Relaxed surfaces of LaSr3Ti4N8 (P4mm)

Miller indices refer to the conventional cell with roughly a = 5.5 Å, c = 7.6 Å. A slab's termination, or an adsorbate's site, needn't be the most stable one. Unless it was free, the lattice is the bulk crystal's, which may come from another functional.

A (001) slab (4 La, 32 N, 12 Sr and 16 Ti atoms), relaxed in r2SCAN with the first 20 atoms held:
64
Lattice="5.4841 0 0 0 10.9682 0 0 0 28.4743" pbc="T T F"
N 2.742 0 12.907
N 0 2.742 12.907
N 2.742 5.484 12.907
N 0 8.226 12.907
La 0 0 13.008
Sr 2.742 2.742 13.011
La 0 5.484 13.008
Sr 2.742 8.226 13.011
N 0 0 15.464
Sr 2.742 0 15.495
Sr 0 2.742 15.495
N 0 5.484 15.464
Sr 2.742 5.484 15.495
Sr 0 8.226 15.495
N 2.742 2.742 15.575
N 2.742 8.226 15.575
Ti 0 0 17.367
Ti 2.742 2.742 17.403
Ti 0 5.484 17.367
Ti 2.742 8.226 17.403
Sr 2.742 0 7.654
Sr 0 2.742 7.654
Sr 2.742 5.484 7.654
Sr 0 8.226 7.654
N 0 0 7.936
N 0 5.484 7.936
N 2.742 2.742 7.954
N 2.742 8.226 7.954
Ti 0 0 9.742
Ti 0 5.484 9.742
Ti 2.742 2.742 9.762
Ti 2.742 8.226 9.762
N 1.366 1.366 10.447
N 4.118 1.366 10.447
N 1.366 4.118 10.447
N 4.118 4.118 10.447
N 1.366 6.85 10.447
N 4.118 6.85 10.447
N 1.366 9.602 10.447
N 4.118 9.602 10.447
Ti 2.742 0 11.036
Ti 0 2.742 11.036
Ti 2.742 5.484 11.036
Ti 0 8.226 11.036
N 4.126 4.126 17.915
N 4.126 9.61 17.915
N 4.126 1.364 18.009
N 1.364 4.126 18.006
N 4.126 6.848 18.009
N 1.364 9.61 18.006
N 1.365 1.366 18.121
N 1.365 6.85 18.121
Ti 5.475 2.761 18.653
Ti 2.761 5.475 18.654
Ti 5.475 8.245 18.653
Ti 2.761 10.959 18.654
N 5.424 2.944 20.497
N 2.943 5.424 20.497
N 5.424 8.428 20.497
N 2.943 10.908 20.497
La 5.323 5.323 20.715
La 5.323 10.807 20.715
Sr 2.671 2.671 20.837
Sr 2.671 8.155 20.837
